Relaxed structures: Pm-3m NiAl(111) on C2/c Y2SiO5(10-1)

6 cells of NiAl(111) on 1 of Y2SiO5(10-1), with [1-21] along [010]; the film is strained by +3.0% and −4.2% in the plane and +0.5% along its normal. The learned potential PET-MAD placed the film on the substrate, for up to three pairs of terminations. DFT then relaxed up to 6 Å on each side of the interface, with the rest of the substrate held and the rest of the film rigid, and the same atoms of each slab alone.

The interface (42 Al, 42 Ni, 80 O, 16 Si and 32 Y atoms), relaxed in r2SCAN+rVV10:
212
Lattice="6.704 0 0 0 12.4875 0 0 0 44.8" pbc="T T F"
O 2.984 3.178 6.697
O 0.395 9.418 6.671
O 1.784 0.654 6.833
O 1.585 6.897 6.837
Y 1.71 4.808 7.396
Y 1.655 11.051 7.391
Si 2.59 1.858 7.547
Si 0.768 8.102 7.535
O 6.327 4.35 7.626
O 3.739 10.589 7.627
Y 5.967 2.315 8.341
Y 4.083 8.552 8.342
O 3.911 1.316 8.384
O 6.143 7.563 8.362
O 1.522 2.506 8.661
O 1.824 8.751 8.662
O 6.327 0.091 9.029
O 3.731 6.327 9.029
Y 5.83 5.545 9.432
Y 4.233 11.784 9.437
O 1.383 5.298 9.609
O 1.971 11.54 9.605
O 5.968 3.351 10.223
O 4.085 9.591 10.224
Si 2.751 5.924 10.269
Si 0.605 12.168 10.265
Y 1.646 3.095 10.799
Y 1.706 9.342 10.799
O 3.372 4.613 11.004
O 6.68 10.858 10.996
O 0.918 0.916 11.235
O 2.44 7.162 11.235
O 5.743 5.852 11.753
O 4.314 12.095 11.755
O 3.344 2.121 12.04
O 0.009 8.365 12.04
Y 5.062 3.652 12.231
Y 4.994 9.896 12.231
O 0.649 3.321 12.711
O 2.703 9.565 12.711
Si 3.963 0.807 12.782
Si 6.093 7.051 12.782
Y 0.849 1.166 13.454
O 5.29 1.431 13.526
Y 2.503 7.409 13.454
O 4.766 7.675 13.526
O 2.914 0.32 13.929
O 0.438 6.564 13.929
O 2.914 5.276 14.129
O 0.438 11.52 14.129
O 5.29 4.165 14.531
O 4.766 10.408 14.531
Y 0.849 4.43 14.604
Y 2.503 10.674 14.604
O 0.649 2.274 15.347
Si 3.963 4.789 15.275
O 2.703 8.518 15.347
Si 6.093 11.032 15.275
Y 5.062 1.943 15.827
Y 4.994 8.187 15.827
O 3.344 3.474 16.018
O 0.009 9.718 16.018
O 4.334 6.005 16.268
O 5.722 12.249 16.268
O 0.982 4.715 16.856
O 2.37 10.959 16.856
O 3.361 1.002 17.106
O 6.695 7.246 17.106
Y 1.642 2.533 17.297
Y 1.71 8.777 17.297
O 6.055 2.202 17.778
Si 0.611 5.932 17.849
O 4.001 8.446 17.778
Si 2.741 12.175 17.849
Y 5.855 0.046 18.52
Y 4.201 6.29 18.52
O 1.414 0.312 18.593
O 1.938 6.556 18.593
O 6.266 5.444 18.995
O 3.79 11.688 18.995
O 3.79 4.157 19.195
O 6.266 10.4 19.195
O 1.414 3.046 19.598
O 1.938 9.289 19.598
Y 5.855 3.311 19.67
Y 4.201 9.555 19.67
Si 2.741 3.669 20.342
Si 0.611 9.913 20.342
O 6.055 1.155 20.413
O 4.001 7.399 20.413
Y 1.642 0.824 20.893
Y 1.71 7.068 20.893
O 6.655 8.553 20.981
O 3.362 2.362 21.081
O 2.398 4.887 21.344
O 0.93 11.095 21.4
O 5.797 3.554 21.915
O 4.211 9.736 21.915
O 3.348 12.328 21.904
O 0.093 6.08 22.203
Y 5.051 1.363 22.283
Y 5.013 7.585 22.294
Si 3.891 11.063 22.743
Si 6.125 4.77 22.912
O 2.716 7.326 22.922
O 0.802 1.047 23.018
O 5.255 11.755 23.336
Y 2.463 5.232 23.596
O 4.777 5.433 23.572
O 0.585 9.074 23.847
Y 0.686 11.38 23.775
O 0.422 4.312 24.121
O 2.959 10.775 24.075
O 2.966 3.249 24.309
O 5.2 1.757 24.483
O 4.829 8.066 24.516
Y 0.846 2.135 24.922
Y 2.562 8.392 24.874
Si 6.157 8.878 24.995
Si 4.132 2.688 25.261
O 5.812 10.316 25.521
Y 4.524 12.054 25.575
O 0.218 0.106 25.727
O 2.947 6.203 25.679
Y 5.222 6.015 25.814
O 3.198 1.539 26.023
O 0.172 7.771 25.977
O 5.103 3.735 26.061
Al 2.748 6.004 27.529
Al 0.069 12.206 27.518
Al 2.998 10.069 27.63
Al 6.252 3.698 27.69
Al 2.976 1.623 27.813
Al 6.534 8.011 27.77
Ni 4.174 7.948 28.434
Ni 4.307 12.091 28.482
Ni 0.778 1.773 28.602
Ni 0.666 5.816 28.564
Ni 4.047 3.797 28.697
Ni 0.843 10.07 28.656
Al 5.132 5.885 29.149
Al 5.222 1.695 29.239
Al 1.818 3.82 29.202
Al 5.268 10.025 29.165
Al 1.927 7.967 29.278
Al 1.989 12.119 29.288
Ni 6.294 3.798 30.148
Ni 2.93 5.871 30.104
Ni 3.051 10.041 30.122
Ni 6.393 12.108 30.079
Ni 2.973 1.741 30.198
Ni 6.345 7.959 30.15
Al 4.072 7.948 30.93
Al 0.701 1.708 30.989
Al 4.036 3.813 31.02
Al 0.689 5.879 30.97
Al 0.749 10.04 30.995
Al 4.113 12.123 30.957
Ni 5.138 5.879 31.715
Ni 5.179 10.028 31.727
Ni 5.146 1.732 31.756
Ni 1.777 3.8 31.769
Ni 1.812 7.942 31.77
Ni 1.829 12.132 31.767
Al 2.894 1.716 32.635
Al 6.235 3.805 32.625
Al 2.892 5.881 32.608
Al 6.243 7.953 32.619
Al 2.917 10.036 32.605
Al 6.256 12.121 32.601
Ni 0.633 1.715 33.437
Ni 3.985 3.797 33.437
Ni 0.633 5.878 33.437
Ni 3.985 7.959 33.437
Ni 0.633 10.04 33.437
Ni 3.985 12.122 33.437
Al 5.064 1.715 34.286
Al 1.712 3.796 34.286
Al 5.064 5.877 34.286
Al 1.712 7.958 34.286
Al 5.064 10.04 34.286
Al 1.712 12.121 34.286
Ni 2.795 1.714 35.083
Ni 6.147 3.795 35.083
Ni 2.795 5.876 35.083
Ni 6.147 7.957 35.083
Ni 2.795 10.039 35.083
Ni 6.147 12.12 35.083
Al 0.533 1.715 35.888
Al 3.885 3.796 35.888
Al 0.533 5.878 35.888
Al 3.885 7.959 35.888
Al 0.533 10.04 35.888
Al 3.885 12.121 35.888
Ni 4.949 1.716 36.78
Ni 1.597 3.797 36.78
Ni 4.949 5.878 36.78
Ni 1.597 7.96 36.78
Ni 4.949 10.041 36.78
Ni 1.597 12.122 36.78
Al 2.706 1.716 37.636
Al 6.058 3.797 37.636
Al 2.706 5.878 37.636
Al 6.058 7.96 37.636
Al 2.706 10.041 37.636
Al 6.058 12.122 37.636
Ni 0.413 1.715 38.154
Ni 3.765 3.796 38.154
Ni 0.413 5.878 38.154
Ni 3.765 7.959 38.154
Ni 0.413 10.04 38.154
Ni 3.765 12.121 38.154

The strained slab of Pm-3m NiAl(111) alone (42 Al and 42 Ni atoms), relaxed in r2SCAN+rVV10:
84
Lattice="6.704 0 0 0 12.4875 0 0 0 24" pbc="T T F"
Al 3.039 1.704 6.751
Al 6.391 3.785 6.751
Al 3.039 5.866 6.751
Al 6.391 7.948 6.751
Al 3.039 10.029 6.751
Al 6.391 12.11 6.751
Ni 0.802 1.704 7.616
Ni 4.154 3.785 7.616
Ni 0.802 5.866 7.616
Ni 4.154 7.948 7.616
Ni 0.802 10.029 7.616
Ni 4.154 12.11 7.616
Al 5.24 1.704 8.294
Al 1.888 3.785 8.294
Al 5.24 5.866 8.294
Al 1.888 7.947 8.294
Al 5.24 10.029 8.294
Al 1.888 12.11 8.294
Ni 2.989 1.703 9.203
Ni 6.341 3.785 9.203
Ni 2.989 5.866 9.203
Ni 6.341 7.947 9.203
Ni 2.989 10.028 9.203
Ni 6.341 12.11 9.203
Al 0.708 1.703 10.026
Al 4.06 3.785 10.026
Al 0.708 5.866 10.026
Al 4.06 7.947 10.026
Al 0.708 10.028 10.026
Al 4.06 12.11 10.026
Ni 5.14 1.703 10.839
Ni 1.788 3.784 10.839
Ni 5.14 5.866 10.839
Ni 1.788 7.947 10.839
Ni 5.14 10.028 10.839
Ni 1.788 12.109 10.839
Al 2.875 1.703 11.675
Al 6.227 3.785 11.675
Al 2.875 5.866 11.675
Al 6.227 7.947 11.675
Al 2.875 10.028 11.675
Al 6.227 12.11 11.675
Ni 0.606 1.704 12.5
Ni 3.958 3.785 12.5
Ni 0.606 5.866 12.5
Ni 3.958 7.947 12.5
Ni 0.606 10.029 12.5
Ni 3.958 12.11 12.5
Al 5.037 1.703 13.349
Al 1.685 3.784 13.349
Al 5.037 5.865 13.349
Al 1.685 7.947 13.349
Al 5.037 10.028 13.349
Al 1.685 12.109 13.349
Ni 2.768 1.702 14.147
Ni 6.12 3.783 14.147
Ni 2.768 5.864 14.147
Ni 6.12 7.946 14.147
Ni 2.768 10.027 14.147
Ni 6.12 12.108 14.147
Al 0.505 1.703 14.951
Al 3.857 3.784 14.951
Al 0.505 5.866 14.951
Al 3.857 7.947 14.951
Al 0.505 10.028 14.951
Al 3.857 12.109 14.951
Ni 4.922 1.704 15.844
Ni 1.57 3.785 15.844
Ni 4.922 5.867 15.844
Ni 1.57 7.948 15.844
Ni 4.922 10.029 15.844
Ni 1.57 12.11 15.844
Al 2.679 1.704 16.7
Al 6.031 3.785 16.7
Al 2.679 5.867 16.7
Al 6.031 7.948 16.7
Al 2.679 10.029 16.7
Al 6.031 12.11 16.7
Ni 0.386 1.703 17.218
Ni 3.738 3.784 17.218
Ni 0.386 5.866 17.218
Ni 3.738 7.947 17.218
Ni 0.386 10.028 17.218
Ni 3.738 12.109 17.218

The interface (42 Al, 42 Ni, 80 O, 16 Si and 32 Y atoms), relaxed in r2SCAN+rVV10:
212
Lattice="6.704 0 0 0 12.4875 0 0 0 44.8" pbc="T T F"
O 3.948 6.205 6.516
O 6.107 12.444 6.518
O 1.373 5.324 6.955
O 1.976 11.562 6.952
Y 5.903 5.537 7.103
Y 4.15 11.778 7.098
Si 2.784 5.902 7.584
Si 0.568 12.144 7.585
O 6 3.556 7.708
O 4.055 9.799 7.709
Y 1.461 3.179 8.216
Y 1.892 9.421 8.216
O 0.897 0.965 8.523
O 3.217 4.616 8.524
O 2.464 7.208 8.526
O 0.14 10.86 8.531
O 5.678 5.846 9.241
O 4.377 12.091 9.237
O 3.307 2.072 9.357
O 0.044 8.314 9.358
Y 4.96 3.655 9.636
Y 5.098 9.901 9.636
O 0.611 3.321 10.147
O 2.741 9.565 10.147
Si 3.933 0.823 10.188
Si 6.122 7.066 10.192
Y 0.798 1.146 10.813
Y 2.554 7.391 10.815
O 5.234 1.468 10.948
O 4.821 7.712 10.95
O 2.868 0.327 11.307
O 0.482 6.572 11.314
O 2.921 5.271 11.549
O 0.429 11.515 11.549
O 5.29 4.165 11.952
Y 0.849 4.43 12.024
O 4.766 10.408 11.952
Y 2.503 10.674 12.024
Si 3.963 4.789 12.696
Si 6.093 11.032 12.696
O 0.649 2.274 12.767
O 2.703 8.518 12.767
Y 5.062 1.943 13.247
Y 4.994 8.187 13.247
O 3.344 3.474 13.438
O 0.009 9.718 13.438
O 4.334 6.005 13.689
O 5.722 12.249 13.689
O 0.982 4.715 14.276
O 2.37 10.959 14.276
O 3.361 1.002 14.527
O 6.695 7.246 14.527
Y 1.642 2.533 14.718
Y 1.71 8.777 14.718
O 6.055 2.202 15.198
O 4.001 8.446 15.198
Si 0.611 5.932 15.269
Si 2.741 12.175 15.269
Y 5.855 0.046 15.941
Y 4.201 6.29 15.941
O 1.414 0.312 16.013
O 1.938 6.556 16.013
O 6.266 5.444 16.416
O 3.79 11.688 16.416
O 3.79 4.157 16.616
O 6.266 10.4 16.616
O 1.414 3.046 17.018
O 1.938 9.289 17.018
Y 5.855 3.311 17.091
Y 4.201 9.555 17.091
O 6.055 1.155 17.834
Si 2.741 3.669 17.762
O 4.001 7.399 17.834
Si 0.611 9.913 17.762
Y 1.642 0.824 18.314
Y 1.71 7.068 18.314
O 3.361 2.355 18.505
O 6.695 8.599 18.505
O 2.37 4.886 18.756
O 0.982 11.13 18.756
O 5.722 3.596 19.343
O 4.334 9.84 19.343
O 0.009 6.127 19.593
O 3.344 12.37 19.593
Y 5.062 1.414 19.784
Y 4.994 7.658 19.784
O 0.649 1.083 20.265
Si 6.093 4.812 20.336
O 2.703 7.327 20.265
Si 3.963 11.056 20.336
Y 2.552 5.183 21.04
Y 0.819 11.405 21.029
O 4.804 5.462 21.126
O 5.255 11.683 21.14
O 0.515 4.29 21.376
O 2.846 10.529 21.381
O 2.929 2.993 21.71
O 0.43 9.284 21.805
O 5.262 1.902 22.093
Y 0.847 2.22 22.066
Y 2.506 8.46 22.119
O 4.786 8.208 22.156
Si 4.03 2.668 22.849
O 0.705 0.074 22.917
O 2.668 6.324 22.96
Si 6.045 8.913 22.954
Y 5.166 12.359 23.5
Y 4.874 6.161 23.612
O 4.42 3.982 23.679
O 5.694 10.195 23.867
O 3.531 1.608 23.997
O 6.554 7.741 23.964
O 0.065 5.139 24.14
O 0.705 2.415 24.244
O 3.285 11.392 24.151
O 2.571 8.687 24.318
Y 1.671 0.372 24.883
Y 1.663 6.562 24.93
Si 0.476 3.824 24.982
Si 2.821 10.108 25.032
O 1.848 4.334 25.636
O 6.133 12.444 25.591
O 1.462 10.719 25.659
Y 3.845 3.578 25.819
O 3.848 5.97 25.774
Y 6.143 10.131 26.115
O 6.085 3.568 26.154
O 3.902 9.843 26.216
Al 5.923 0.614 27.23
Al 3.683 6.068 27.607
Al 0.141 7.641 27.842
Al 3.334 1.399 27.854
Al 6.601 3.574 27.876
Al 3.439 9.8 27.939
Ni 1.016 1.511 28.649
Ni 1.282 5.646 28.703
Ni 4.399 3.736 28.787
Ni 1.217 9.725 28.823
Ni 4.541 11.932 28.79
Ni 4.627 7.837 28.854
Al 2.188 11.901 29.324
Al 2.192 3.546 29.372
Al 5.673 5.717 29.401
Al 2.32 7.73 29.416
Al 5.674 9.898 29.432
Al 5.514 1.614 29.575
Ni 3.268 1.512 30.304
Ni 6.686 3.657 30.315
Ni 3.387 5.68 30.281
Ni 3.397 9.852 30.349
Ni 0.004 11.944 30.278
Ni 0.05 7.784 30.36
Al 1.04 1.526 31.135
Al 1.119 5.698 31.133
Al 4.409 3.612 31.18
Al 4.461 7.765 31.192
Al 1.102 9.875 31.172
Al 4.432 11.947 31.168
Ni 2.153 3.606 31.927
Ni 5.55 5.687 31.916
Ni 2.189 7.775 31.939
Ni 2.176 11.947 31.91
Ni 5.507 1.531 32.004
Ni 5.538 9.863 31.956
Al 3.241 1.532 32.797
Al 6.611 3.616 32.803
Al 3.271 5.689 32.788
Al 6.626 7.772 32.81
Al 3.265 9.864 32.812
Al 6.622 11.941 32.784
Ni 0.997 1.533 33.624
Ni 4.349 3.614 33.624
Ni 0.997 5.695 33.624
Ni 4.349 7.777 33.624
Ni 0.997 9.858 33.624
Ni 4.349 11.939 33.624
Al 5.428 1.532 34.473
Al 2.076 3.613 34.473
Al 5.428 5.695 34.473
Al 2.076 7.776 34.473
Al 5.428 9.857 34.473
Al 2.076 11.938 34.473
Ni 3.158 1.531 35.27
Ni 6.51 3.612 35.27
Ni 3.158 5.694 35.27
Ni 6.51 7.775 35.27
Ni 3.158 9.856 35.27
Ni 6.51 11.937 35.27
Al 0.896 1.532 36.075
Al 4.248 3.614 36.075
Al 0.896 5.695 36.075
Al 4.248 7.776 36.075
Al 0.896 9.857 36.075
Al 4.248 11.939 36.075
Ni 5.312 1.533 36.967
Ni 1.96 3.615 36.967
Ni 5.312 5.696 36.967
Ni 1.96 7.777 36.967
Ni 5.312 9.858 36.967
Ni 1.96 11.94 36.967
Al 3.07 1.533 37.823
Al 6.422 3.615 37.823
Al 3.07 5.696 37.823
Al 6.422 7.777 37.823
Al 3.07 9.858 37.823
Al 6.422 11.94 37.823
Ni 0.776 1.532 38.341
Ni 4.128 3.614 38.341
Ni 0.776 5.695 38.341
Ni 4.128 7.776 38.341
Ni 0.776 9.857 38.341
Ni 4.128 11.939 38.341

The interface (42 Al, 42 Ni, 80 O, 16 Si and 32 Y atoms), relaxed in r2SCAN+rVV10:
212
Lattice="6.704 0 0 0 12.4875 0 0 0 44.8" pbc="T T F"
O 0.395 9.418 6.647
O 2.984 3.178 6.673
O 1.784 0.654 6.809
O 1.585 6.897 6.812
Y 1.71 4.808 7.372
Y 1.655 11.051 7.366
Si 2.59 1.858 7.522
Si 0.768 8.102 7.511
O 6.327 4.35 7.602
O 3.739 10.589 7.603
Y 5.967 2.315 8.316
O 6.143 7.563 8.338
Y 4.083 8.552 8.318
O 3.911 1.316 8.36
O 1.522 2.506 8.637
O 1.824 8.751 8.637
O 6.327 0.091 9.004
O 3.731 6.327 9.004
Y 5.83 5.545 9.408
Y 4.233 11.784 9.412
O 1.383 5.298 9.585
O 1.971 11.54 9.581
O 5.968 3.351 10.198
Si 2.751 5.924 10.245
O 4.085 9.591 10.2
Si 0.605 12.168 10.241
Y 1.646 3.095 10.775
Y 1.706 9.342 10.774
O 3.372 4.613 10.979
O 6.68 10.858 10.972
O 0.918 0.916 11.211
O 2.44 7.162 11.211
O 5.743 5.852 11.729
O 4.314 12.095 11.731
O 3.344 2.121 12.016
O 0.009 8.365 12.016
Y 5.062 3.652 12.207
Y 4.994 9.896 12.207
O 0.649 3.321 12.687
O 2.703 9.565 12.687
Si 3.963 0.807 12.758
Si 6.093 7.051 12.758
Y 0.849 1.166 13.43
Y 2.503 7.409 13.43
O 5.29 1.431 13.502
O 4.766 7.675 13.502
O 2.914 0.32 13.905
O 0.438 6.564 13.905
O 2.914 5.276 14.105
O 0.438 11.52 14.105
O 5.29 4.165 14.507
O 4.766 10.408 14.507
Y 0.849 4.43 14.579
Y 2.503 10.674 14.579
O 0.649 2.274 15.322
Si 3.963 4.789 15.251
O 2.703 8.518 15.322
Si 6.093 11.032 15.251
Y 5.062 1.943 15.802
Y 4.994 8.187 15.802
O 3.344 3.474 15.993
O 0.009 9.718 15.993
O 4.334 6.005 16.244
O 5.722 12.249 16.244
O 0.982 4.715 16.831
O 2.37 10.959 16.831
O 3.361 1.002 17.082
O 6.695 7.246 17.082
Y 1.642 2.533 17.273
Y 1.71 8.777 17.273
O 6.055 2.202 17.753
Si 0.611 5.932 17.825
O 4.001 8.446 17.753
Si 2.741 12.175 17.825
Y 5.855 0.046 18.496
Y 4.201 6.29 18.496
O 1.414 0.312 18.568
O 1.938 6.556 18.568
O 6.266 5.444 18.971
O 3.79 11.688 18.971
O 3.79 4.157 19.171
O 6.266 10.4 19.171
O 1.414 3.046 19.573
Y 5.855 3.311 19.646
O 1.938 9.289 19.573
Y 4.201 9.555 19.646
Si 2.741 3.669 20.317
Si 0.611 9.913 20.317
O 6.055 1.155 20.389
O 4.001 7.399 20.389
Y 1.642 0.824 20.869
Y 1.71 7.068 20.869
O 3.386 2.345 21.024
O 6.678 8.584 21.031
O 2.386 4.884 21.325
O 0.964 11.127 21.321
O 5.847 3.536 21.887
O 4.236 9.768 21.866
O 3.282 12.338 22.115
O 0.077 6.082 22.208
Y 5.077 1.371 22.281
Y 4.972 7.592 22.292
Si 3.957 11.027 22.808
O 0.721 1.14 22.912
Si 6.077 4.77 22.88
O 2.607 7.398 22.919
O 4.673 5.401 23.435
O 5.351 11.695 23.362
Y 2.388 5.275 23.637
Y 0.934 11.489 23.607
O 2.792 3.16 24.147
O 3.042 10.654 24.118
O 0.253 4.396 24.224
O 0.469 9.453 24.237
O 5.209 1.894 24.479
O 4.828 8.007 24.467
Y 0.817 2.098 24.906
Y 2.517 8.372 24.951
Si 3.908 2.596 25.166
Si 6.015 8.863 25.202
Y 4.769 12.119 25.542
O 0.273 12.467 25.532
O 3.042 6.261 25.554
Y 5.271 5.895 25.651
O 3.099 1.304 25.781
O 0.188 7.588 25.812
O 5.147 9.987 25.976
O 4.492 3.759 26.141
Ni 3.317 6.141 27.548
Ni 0.267 12.133 27.516
Ni 3.779 9.982 27.576
Ni 3.479 1.418 27.738
Ni 0.271 7.902 27.723
Ni 0.158 3.672 27.766
Al 4.445 3.733 28.023
Al 1.392 10.021 28.163
Al 1.162 5.753 28.332
Al 1.215 1.647 28.37
Al 4.641 7.903 28.382
Al 4.702 12.029 28.492
Ni 5.604 5.72 28.982
Ni 5.652 1.716 29.128
Ni 2.323 3.708 29.142
Ni 2.392 12.013 29.149
Ni 2.345 7.938 29.168
Ni 5.846 9.948 29.177
Al 3.397 5.811 29.932
Al 3.41 1.643 30.033
Al 0.029 3.736 30.047
Al 0.081 7.848 30.033
Al 3.5 9.963 29.96
Al 0.137 12.064 29.964
Ni 4.477 3.742 30.779
Ni 1.151 5.783 30.844
Ni 1.233 9.972 30.787
Ni 1.138 1.656 30.852
Ni 4.51 7.878 30.854
Ni 4.557 12.04 30.88
Al 5.59 1.662 31.638
Al 2.24 3.725 31.639
Al 5.584 5.793 31.603
Al 2.252 7.884 31.642
Al 5.644 9.956 31.637
Al 2.268 12.049 31.633
Ni 3.344 5.8 32.444
Ni 0.002 12.059 32.448
Ni 3.334 1.651 32.473
Ni 6.68 3.732 32.486
Ni 6.691 7.862 32.466
Ni 3.356 9.97 32.457
Al 1.075 1.642 33.297
Al 4.427 3.724 33.297
Al 1.075 5.805 33.297
Al 4.427 7.886 33.297
Al 1.075 9.967 33.297
Al 4.427 12.048 33.297
Ni 5.507 1.642 34.135
Ni 2.155 3.723 34.135
Ni 5.507 5.804 34.135
Ni 2.155 7.886 34.135
Ni 5.507 9.967 34.135
Ni 2.155 12.048 34.135
Al 3.236 1.643 34.954
Al 6.588 3.724 34.954
Al 3.236 5.805 34.954
Al 6.588 7.886 34.954
Al 3.236 9.968 34.954
Al 6.588 12.049 34.954
Ni 0.95 1.642 35.754
Ni 4.302 3.723 35.754
Ni 0.95 5.804 35.754
Ni 4.302 7.886 35.754
Ni 0.95 9.967 35.754
Ni 4.302 12.048 35.754
Al 5.403 1.644 36.681
Al 2.051 3.725 36.681
Al 5.403 5.806 36.681
Al 2.051 7.887 36.681
Al 5.403 9.969 36.681
Al 2.051 12.05 36.681
Ni 3.144 1.644 37.38
Ni 6.496 3.726 37.38
Ni 3.144 5.807 37.38
Ni 6.496 7.888 37.38
Ni 3.144 9.969 37.38
Ni 6.496 12.051 37.38
Al 0.898 1.644 38.208
Al 4.25 3.725 38.208
Al 0.898 5.807 38.208
Al 4.25 7.888 38.208
Al 0.898 9.969 38.208
Al 4.25 12.05 38.208

The strained slab of Pm-3m NiAl(111) alone (42 Al and 42 Ni atoms), relaxed in r2SCAN+rVV10:
84
Lattice="6.704 0 0 0 12.4875 0 0 0 24" pbc="T T F"
Ni 3.505 1.639 6.766
Ni 0.153 3.72 6.766
Ni 3.505 5.801 6.766
Ni 0.153 7.883 6.766
Ni 3.505 9.964 6.766
Ni 0.153 12.045 6.766
Al 1.208 1.639 7.28
Al 4.56 3.72 7.28
Al 1.208 5.801 7.28
Al 4.56 7.883 7.28
Al 1.208 9.964 7.28
Al 4.56 12.045 7.28
Ni 5.668 1.639 8.12
Ni 2.316 3.72 8.12
Ni 5.668 5.801 8.12
Ni 2.316 7.883 8.12
Ni 5.668 9.964 8.12
Ni 2.316 12.045 8.12
Al 3.384 1.639 9.039
Al 0.032 3.721 9.039
Al 3.384 5.802 9.039
Al 0.032 7.883 9.039
Al 3.384 9.964 9.039
Al 0.032 12.046 9.039
Ni 1.119 1.639 9.83
Ni 4.471 3.721 9.83
Ni 1.119 5.802 9.83
Ni 4.471 7.883 9.83
Ni 1.119 9.964 9.83
Ni 4.471 12.046 9.83
Al 5.557 1.639 10.645
Al 2.204 3.721 10.645
Al 5.557 5.802 10.645
Al 2.204 7.883 10.645
Al 5.557 9.964 10.645
Al 2.204 12.046 10.645
Ni 3.289 1.639 11.483
Ni 6.641 3.721 11.483
Ni 3.289 5.802 11.483
Ni 6.641 7.883 11.483
Ni 3.289 9.964 11.483
Ni 6.641 12.046 11.483
Al 1.02 1.64 12.308
Al 4.372 3.721 12.308
Al 1.02 5.802 12.308
Al 4.372 7.883 12.308
Al 1.02 9.965 12.308
Al 4.372 12.046 12.308
Ni 5.452 1.639 13.146
Ni 2.1 3.721 13.146
Ni 5.452 5.802 13.146
Ni 2.1 7.883 13.146
Ni 5.452 9.964 13.146
Ni 2.1 12.046 13.146
Al 3.181 1.64 13.965
Al 6.533 3.721 13.965
Al 3.181 5.803 13.965
Al 6.533 7.884 13.965
Al 3.181 9.965 13.965
Al 6.533 12.046 13.965
Ni 0.895 1.639 14.765
Ni 4.247 3.721 14.765
Ni 0.895 5.802 14.765
Ni 4.247 7.883 14.765
Ni 0.895 9.964 14.765
Ni 4.247 12.046 14.765
Al 5.348 1.641 15.692
Al 1.996 3.722 15.692
Al 5.348 5.804 15.692
Al 1.996 7.885 15.692
Al 5.348 9.966 15.692
Al 1.996 12.047 15.692
Ni 3.089 1.642 16.392
Ni 6.441 3.723 16.392
Ni 3.089 5.804 16.392
Ni 6.441 7.886 16.392
Ni 3.089 9.967 16.392
Ni 6.441 12.048 16.392
Al 0.843 1.642 17.219
Al 4.195 3.723 17.219
Al 0.843 5.804 17.219
Al 4.195 7.885 17.219
Al 0.843 9.967 17.219
Al 4.195 12.048 17.219
